Relaxed surfaces of N3Ti4CuZn (P3m1)

Miller indices refer to the conventional cell with roughly a = 3.0 Å, c = 13.5 Å. A slab's termination, or an adsorbate's site, needn't be the most stable one. Unless it was free, the lattice is the bulk crystal's, which may come from another functional.

A (0001) slab (1 Cu, 3 N, 4 Ti and 1 Zn atoms), relaxed in RPBE with the first 6 atoms held:
9
Lattice="3.006 0 0 -1.503 2.6033 0 0 0 26.3335" pbc="T T F"
Zn 1.503 0.868 6.15
Ti 0 0 8.341
N 0 1.736 9.474
Ti 1.503 0.868 10.705
N 0 0 11.972
Ti 0 1.736 13.239
N 1.503 0.868 14.466
Ti 0 0 15.626
Cu 0 1.736 17.67

A (0001) slab with O added as an adsorbate (3 Cu, 9 N, 1 O, 12 Ti and 3 Zn atoms), relaxed in RPBE with the first 18 atoms held:
28
Lattice="0 5.2066 0 -4.5091 2.6033 0 0 0 26.3335" pbc="T T F"
Cu -3.006 1.736 6.163
Cu 0 1.736 6.163
Cu -1.503 4.339 6.163
Ti 0 0 8.207
Ti -1.503 2.603 8.207
Ti -3.006 5.207 8.207
N -1.503 0.868 9.368
N -3.006 3.471 9.368
N 0 3.471 9.368
Ti -3.006 1.736 10.594
Ti 0 1.736 10.594
Ti -1.503 4.339 10.594
N 0 0 11.861
N -1.503 2.603 11.861
N -3.006 5.207 11.861
Ti -1.503 0.868 13.129
Ti -3.006 3.471 13.129
Ti 0 3.471 13.129
N -3.02 1.744 14.355
N 0 1.72 14.355
N -1.49 4.347 14.355
Ti -1.503 2.604 15.447
Ti -3.007 5.207 15.447
Ti -0.001 0.001 15.671
O -0.006 0.003 17.681
Zn -1.784 1.03 17.704
Zn -0.004 3.156 17.706
Zn -2.735 3.632 17.706

A (0001) slab with O added as an adsorbate (3 Cu, 9 N, 1 O, 12 Ti and 3 Zn atoms), relaxed in RPBE with the first 18 atoms held:
28
Lattice="0 5.2066 0 -4.5091 2.6033 0 0 0 26.3335" pbc="T T F"
Zn -1.503 0.868 6.15
Zn -3.006 3.471 6.15
Zn 0 3.471 6.15
Ti 0 0 8.341
Ti -1.503 2.603 8.341
Ti -3.006 5.207 8.341
N -3.006 1.736 9.474
N 0 1.736 9.474
N -1.503 4.339 9.474
Ti -1.503 0.868 10.705
Ti -3.006 3.471 10.705
Ti 0 3.471 10.705
N 0 0 11.972
N -1.503 2.603 11.972
N -3.006 5.207 11.972
Ti -3.006 1.736 13.239
Ti 0 1.736 13.239
Ti -1.503 4.339 13.239
N -1.503 0.868 14.481
N -3.006 3.471 14.467
N 0 3.471 14.467
Ti -4.496 2.596 15.612
Ti -1.503 2.619 15.612
Ti -3.02 5.199 15.612
Cu -2.884 1.665 17.694
Cu -0.122 1.665 17.694
Cu -1.503 4.48 17.694
O -1.503 0.868 18.779

A (0001) slab (3 Cu, 9 N, 12 Ti and 3 Zn atoms), relaxed in RPBE with the first 18 atoms held:
27
Lattice="0 5.2066 0 -4.5091 2.6033 0 0 0 26.3335" pbc="T T F"
Cu -3.006 1.736 6.163
Cu 0 1.736 6.163
Cu -1.503 4.339 6.163
Ti 0 0 8.207
Ti -1.503 2.603 8.207
Ti -3.006 5.207 8.207
N -1.503 0.868 9.368
N -3.006 3.471 9.368
N 0 3.471 9.368
Ti -3.006 1.736 10.594
Ti 0 1.736 10.594
Ti -1.503 4.339 10.594
N 0 0 11.861
N -1.503 2.603 11.861
N -3.006 5.207 11.861
Ti -1.503 0.868 13.129
Ti -3.006 3.471 13.129
Ti 0 3.471 13.129
N -3.015 1.741 14.355
N -4.509 4.328 14.355
N -1.493 4.344 14.355
Ti -4.509 2.603 15.53
Ti -1.502 2.603 15.479
Ti -3.005 5.206 15.479
Zn -2.015 1.163 17.738
Zn -2.493 3.766 17.738
Zn -4.508 5.482 17.738

A (0001) slab with CO added as an adsorbate (1 C, 3 Cu, 9 N, 1 O, 12 Ti and 3 Zn atoms), relaxed in RPBE with the first 18 atoms held:
29
Lattice="0 5.2066 0 -4.5091 2.6033 0 0 0 26.3335" pbc="T T F"
Zn -1.503 0.868 6.15
Zn -3.006 3.471 6.15
Zn 0 3.471 6.15
Ti 0 0 8.341
Ti -1.503 2.603 8.341
Ti -3.006 5.207 8.341
N -3.006 1.736 9.474
N 0 1.736 9.474
N -1.503 4.339 9.474
Ti -1.503 0.868 10.705
Ti -3.006 3.471 10.705
Ti 0 3.471 10.705
N 0 0 11.972
N -1.503 2.603 11.972
N -3.006 5.207 11.972
Ti -3.006 1.736 13.239
Ti 0 1.736 13.239
Ti -1.503 4.339 13.239
N -3.003 3.472 14.47
N -0.003 3.473 14.47
N -1.503 6.071 14.47
Ti -1.503 2.612 15.617
Ti -2.999 5.202 15.617
Ti -0.007 5.202 15.617
Cu -4.508 4.34 17.64
Cu -3.006 6.941 17.64
Cu -1.506 4.339 17.806
C -1.505 4.333 19.678
O -1.505 4.327 20.833

A (0001) slab with CO added as an adsorbate (1 C, 3 Cu, 9 N, 1 O, 12 Ti and 3 Zn atoms), relaxed in RPBE with the first 18 atoms held:
29
Lattice="0 5.2066 0 -4.5091 2.6033 0 0 0 26.3335" pbc="T T F"
Zn -1.503 0.868 6.15
Zn -3.006 3.471 6.15
Zn 0 3.471 6.15
Ti 0 0 8.341
Ti -1.503 2.603 8.341
Ti -3.006 5.207 8.341
N -3.006 1.736 9.474
N 0 1.736 9.474
N -1.503 4.339 9.474
Ti -1.503 0.868 10.705
Ti -3.006 3.471 10.705
Ti 0 3.471 10.705
N 0 0 11.972
N -1.503 2.603 11.972
N -3.006 5.207 11.972
Ti -3.006 1.736 13.239
Ti 0 1.736 13.239
Ti -1.503 4.339 13.239
N -1.509 0.871 14.469
N -3 3.475 14.469
N 0 3.464 14.469
Ti 0 0 15.567
Ti -1.503 2.603 15.641
Ti -3.006 5.207 15.641
Cu 0 1.578 17.728
Cu -3.142 1.814 17.728
Cu -1.367 4.417 17.728
C 0 0 19.141
O 0 0 20.32

A (0001) slab (3 Cu, 9 N, 12 Ti and 3 Zn atoms), relaxed in RPBE with the first 18 atoms held:
27
Lattice="0 5.2066 0 -4.5091 2.6033 0 0 0 26.3335" pbc="T T F"
Zn -1.503 0.868 6.15
Zn -3.006 3.471 6.15
Zn 0 3.471 6.15
Ti 0 0 8.341
Ti -1.503 2.603 8.341
Ti -3.006 5.207 8.341
N -3.006 1.736 9.474
N 0 1.736 9.474
N -1.503 4.339 9.474
Ti -1.503 0.868 10.705
Ti -3.006 3.471 10.705
Ti 0 3.471 10.705
N 0 0 11.972
N -1.503 2.603 11.972
N -3.006 5.207 11.972
Ti -3.006 1.736 13.239
Ti 0 1.736 13.239
Ti -1.503 4.339 13.239
N -1.503 0.868 14.467
N -3.006 3.471 14.467
N 0 3.471 14.467
Ti 0 0 15.627
Ti -1.503 2.603 15.627
Ti -3.006 5.207 15.627
Cu -4.508 4.34 17.67
Cu -1.505 4.339 17.671
Cu -3.005 6.941 17.67
